Relaxed point defects in In4Sb3As (P-43m)

Each is one defect in a periodic cell, named by the atoms that it adds and removes. Nearby atoms may have rearranged, and its site needn't be the most stable one. Unless it was free, the lattice is the bulk crystal's, which may come from another functional.

One interstitial Sb atom (As6In24Sb19, charge +2, atomic moments summing to 0.5 μB), loosely relaxed in HSE06:
49
Lattice="6.413 -6.413 6.413 6.413 -6.413 -6.413 6.413 12.8261 0" pbc="T T T"
In 7.715 -5.062 -5.042
In 11.229 4.786 -4.862
In 7.994 1.538 -4.788
Sb 9.619 -3.203 -3.271
Sb 9.584 -6.33 -3.184
Sb 6.44 -3.253 -3.172
Sb 12.795 -3.167 -3.18
Sb 9.663 -0.076 -3.181
Sb 12.828 3.206 -3.195
Sb 9.671 6.445 -3.242
In 8.023 4.865 -1.638
In 14.366 -1.528 -1.495
In 11.327 1.519 -1.513
In 4.856 1.565 -1.514
In 14.336 4.896 -1.52
In 11.286 7.93 -1.488
In 11.504 -5.053 -1.405
In 7.744 -1.367 -1.407
As 6.568 6.567 -0.163
Sb 9.624 -3.212 -0.131
Sb 9.632 -9.608 -0.045
Sb 16.007 -3.266 -0.016
Sb 3.238 -3.145 -0.016
As 12.856 0.009 0.043
Sb 9.609 3.19 -0.041
As 12.803 6.396 0.044
Sb 3.211 3.203 0.11
As 12.932 -6.551 0.174
As 6.315 0.13 0.175
In 5.111 5.065 1.37
In 7.96 -4.853 1.498
In 11.281 -1.561 1.496
In 14.415 1.577 1.538
In 11.236 4.836 1.54
In 8.015 8.04 1.549
In 11.24 -8.025 1.615
In 4.838 -1.54 1.627
In 8.005 1.605 1.616
Sb 12.826 3.206 3.148
Sb 9.625 -6.359 3.201
Sb 6.444 -3.211 3.216
Sb 12.796 -3.208 3.212
Sb 9.621 -0.056 3.205
Sb 9.567 6.377 3.173
In 11.263 1.578 4.782
In 14.394 4.834 4.776
In 11.219 7.952 4.779
In 7.982 -1.575 4.899
As 12.678 6.255 6.251

One interstitial Sb atom (As6In24Sb19, charge +1), loosely relaxed in HSE06:
49
Lattice="6.413 -6.413 6.413 6.413 -6.413 -6.413 6.413 12.8261 0" pbc="T T T"
In 8.088 -4.68 -4.664
In 11.328 4.782 -4.612
Sb 9.703 -6.391 -3.193
Sb 9.658 0.016 -3.223
Sb 6.401 -3.126 -3.118
Sb 12.934 3.143 -3.068
Sb 6.419 3.267 -3.148
Sb 9.638 6.432 -3.149
In 1.701 -1.614 -1.605
In 8.064 -7.919 -1.519
In 4.905 -4.873 -1.51
In 11.341 -4.851 -1.533
In 8.009 -1.498 -1.521
In 14.227 -1.52 -1.479
In 11.265 1.526 -1.515
In 4.882 1.572 -1.536
In 8.024 4.873 -1.501
As 16.863 -0.923 -0.89
Sb 9.673 -9.593 0.012
As 6.497 -6.396 -0.017
As 12.874 -6.392 0.023
Sb 16.133 -3.349 0.019
Sb 3.296 -3.208 0.044
Sb 9.663 -3.195 -0.022
Sb 0.121 0.062 0.017
As 6.475 0.078 -0.005
Sb 3.262 3.236 0.038
Sb 9.679 3.218 0.014
As 6.465 6.41 0.002
As 12.771 0.018 0.079
In 11.331 -7.934 1.545
In 8.032 -4.853 1.533
In 4.937 -1.469 1.515
In 14.447 1.523 1.521
In 11.423 4.833 1.497
In 7.933 8.02 1.508
In 14.312 -4.852 1.649
In 11.252 -1.568 1.587
In 8.037 1.577 1.562
In 4.924 4.891 1.559
Sb 6.544 -3.086 3.124
Sb 9.696 6.392 3.056
Sb 9.688 -6.388 3.187
Sb 9.634 -0.002 3.223
Sb 6.449 3.205 3.196
Sb 12.911 3.186 3.199
In 4.869 -4.624 4.685
In 11.372 1.496 4.812
In 8.024 -1.518 4.923

One interstitial Sb atom (As6In24Sb19, atomic moments summing to 0.5 μB), relaxed in HSE06:
49
Lattice="6.413 -6.413 6.413 6.413 -6.413 -6.413 6.413 12.8261 0" pbc="T T T"
Sb 7.091 -7 -5.41
In 8.062 1.572 -4.85
In 8.151 -4.573 -4.598
In 11.13 4.555 -4.399
Sb 12.879 -3.207 -3.161
Sb 6.478 3.161 -3.153
Sb 9.736 -6.323 -3.051
Sb 6.393 -3.114 -3.052
Sb 9.667 0.022 -3.147
Sb 9.609 6.461 -3.093
Sb 12.901 3.004 -2.957
In 14.485 -1.526 -1.603
In 8.047 -7.967 -1.512
In 7.994 -1.47 -1.481
In 4.906 1.554 -1.496
In 7.97 4.86 -1.497
In 4.907 -4.868 -1.427
In 11.422 -4.844 -1.411
In 11.327 1.389 -1.35
Sb 9.724 -9.652 -0.006
As 6.466 -6.447 0.036
Sb 9.671 -3.172 0.008
Sb 16.112 -3.181 0.007
Sb 3.194 -3.145 -0.002
Sb 9.661 3.199 0.014
Sb 3.27 3.274 0.008
As 6.366 6.4 -0.015
As 12.927 -6.425 0.092
As 12.89 -0.189 0.069
As 6.432 0.051 0.053
In 14.462 1.436 1.432
In 7.86 8.017 1.441
In 7.985 -4.819 1.508
In 11.319 -7.961 1.578
In 4.821 -1.447 1.565
In 7.988 1.594 1.566
In 4.895 4.876 1.624
In 11.287 4.862 1.588
In 11.297 -1.624 1.669
Sb 12.876 3.058 3.046
Sb 9.542 6.505 3.046
Sb 6.484 -3.075 3.11
Sb 9.686 -6.324 3.155
Sb 9.642 0.033 3.207
In 4.852 -4.717 4.596
In 14.486 4.751 4.564
In 11.318 1.562 4.842
In 8.007 -1.501 4.872
As 12.04 5.737 5.315

One interstitial Sb atom (As6In24Sb19, charge -3), relaxed in HSE06:
49
Lattice="6.413 -6.413 6.413 6.413 -6.413 -6.413 6.413 12.8261 0" pbc="T T T"
In 11.14 4.815 -4.908
In 7.979 -4.861 -4.847
In 7.937 1.477 -4.798
Sb 12.85 3.246 -3.259
Sb 6.409 -3.193 -3.208
Sb 9.544 6.333 -3.208
Sb 9.675 0.071 -3.135
Sb 9.62 -6.409 -2.952
In 1.631 -1.593 -1.6
In 4.815 1.573 -1.557
In 11.268 7.863 -1.624
In 11.317 -4.845 -1.46
In 14.337 -1.634 -1.542
In 8.003 -1.505 -1.549
In 11.331 1.644 -1.544
In 7.927 4.85 -1.511
In 14.364 4.832 -1.453
As 12.881 -6.417 -0.022
Sb 15.952 -3.316 0.012
Sb 9.643 -3.149 -0.021
As 19.048 -0.066 0.019
Sb 3.193 -0.002 -0.031
As 12.831 0.002 -0.019
As 6.606 0.062 0.034
Sb 16 3.109 -0.019
Sb 9.694 3.307 0.008
Sb 3.205 3.459 0.022
As 6.42 6.424 0.015
As 12.805 6.419 -0.017
Sb 9.646 9.364 0.006
In 11.301 -8.024 1.405
In 7.955 -4.829 1.453
In 11.281 -1.521 1.541
In 8.09 1.614 1.523
In 4.834 -1.555 1.586
In 14.359 1.518 1.575
In 4.854 4.987 1.562
In 11.294 4.95 1.586
In 7.972 7.875 1.56
Sb 9.654 -6.428 2.894
Sb 6.422 -3.22 3.218
Sb 12.809 -3.203 3.208
Sb 9.696 0.075 3.189
Sb 6.385 3.19 3.159
Sb 12.816 3.216 3.206
Sb 9.561 6.353 3.256
In 8.004 -1.456 4.798
In 11.304 1.558 4.901
In 11.236 7.906 4.854

One interstitial Sb atom (As6In24Sb19, charge -1), relaxed in HSE06:
49
Lattice="6.413 -6.413 6.413 6.413 -6.413 -6.413 6.413 12.8261 0" pbc="T T T"
Sb 7.109 -7.047 -5.357
In 11.269 -1.548 -4.769
In 8.027 -4.591 -4.585
In 11.206 4.74 -4.285
Sb 12.871 -3.214 -3.153
Sb 9.64 0.035 -3.14
Sb 6.47 3.133 -3.146
Sb 9.703 -6.305 -3.041
Sb 6.363 -3.085 -3.001
Sb 9.522 6.478 -2.997
Sb 12.877 2.991 -2.924
In 14.536 -1.56 -1.632
In 8.069 -8.006 -1.499
In 7.975 -1.444 -1.457
In 4.875 1.539 -1.485
In 11.416 -4.862 -1.404
In 4.852 -4.835 -1.374
In 7.904 4.841 -1.45
In 11.327 1.357 -1.334
Sb 9.777 -9.695 -0.006
As 6.463 -6.45 0.018
Sb 9.669 -3.16 0.004
Sb 3.108 -3.078 -0.043
Sb 16.234 -3.065 0.047
As 12.902 -0.255 0.034
Sb 3.225 3.242 0.038
Sb 9.65 3.185 0.012
As 6.327 6.404 0.026
As 12.987 -6.399 0.08
As 6.406 0.054 0.08
In 14.487 1.36 1.383
In 11.378 -7.954 1.544
In 7.965 -4.805 1.492
In 14.546 -4.763 1.525
In 7.85 8.043 1.452
In 4.758 -1.447 1.569
In 7.981 1.59 1.579
In 11.297 4.85 1.574
In 11.306 -1.634 1.678
Sb 12.885 2.981 2.946
Sb 9.56 6.509 3.021
Sb 9.731 -6.307 3.068
Sb 6.458 -3.069 3.1
Sb 9.661 0.045 3.217
In 14.467 4.763 4.372
In 4.914 -4.791 4.611
In 11.336 1.6 4.85
In 8.022 -1.512 4.851
As 12.178 5.683 5.253

One interstitial Sb atom (As6In24Sb19, charge -2, atomic moments summing to 0.6 μB), relaxed in HSE06:
49
Lattice="6.413 -6.413 6.413 6.413 -6.413 -6.413 6.413 12.8261 0" pbc="T T T"
In 7.924 -4.803 -4.901
In 11.119 4.805 -4.896
Sb 12.828 3.221 -3.273
Sb 6.409 -3.189 -3.175
Sb 9.558 6.367 -3.215
Sb 9.621 -6.413 -3.12
Sb 9.653 0.069 -3.14
In 11.3 -4.846 -1.552
In 11.294 7.847 -1.597
In 14.345 -1.631 -1.54
In 8.032 -1.527 -1.527
In 17.629 1.513 -1.53
In 11.316 1.633 -1.54
In 4.896 1.658 -1.494
In 14.364 4.842 -1.548
In 7.949 4.868 -1.522
In 7.959 11.157 -1.522
Sb 3.197 0.006 -0.069
As 6.45 -6.414 -0.01
As 12.81 -6.417 -0.025
Sb 15.95 -3.323 0.006
Sb 9.651 -3.207 -0.01
As 19.033 -0.067 0.031
As 12.83 0 -0.025
As 6.627 0.059 0.036
Sb 15.996 3.18 -0.017
Sb 9.696 3.312 0.006
Sb 3.203 3.479 0.029
As 6.425 6.423 0.006
Sb 9.645 9.348 0.013
In 11.281 -8.003 1.491
In 7.971 -4.845 1.531
In 4.899 -1.608 1.512
In 11.282 -1.535 1.526
In 14.365 1.535 1.545
In 8.108 1.617 1.532
In 14.33 -4.95 1.584
In 4.861 5.006 1.572
In 11.309 4.953 1.574
In 7.971 7.855 1.575
Sb 9.645 -6.426 3.064
Sb 6.401 3.208 3.142
Sb 6.419 -3.225 3.244
Sb 12.842 -3.184 3.189
Sb 9.686 0.047 3.188
Sb 12.796 3.191 3.189
Sb 9.583 6.353 3.263
In 7.974 -1.445 4.815
In 11.292 1.541 4.894
